Relaxed crystal structures

NbVInC (P-3m1), relaxed in PBEsol:
{"group": "P-3m1", "cell": {"a": 3.093, "c": 13.801}, "sites": [["Nb", "2d", "1/3", "2/3", 0.088], ["V", "2d", "1/3", "2/3", 0.4289], ["In", "2d", "1/3", "2/3", 0.7362], ["C", "1a", 0, 0, 0], ["C", "1b", 0, 0, 0.5]]}

NbVInC (P63mc), relaxed in PBEsol:
{"group": "P6_3mc", "cell": {"a": 3.078, "c": 13.896}, "sites": [["Nb", "2b", "1/3", "2/3", 0.0885], ["V", "2b", "1/3", "2/3", 0.428], ["In", "2b", "1/3", "2/3", 0.7642], ["C", "2a", 0, 0, -0.0012]]}
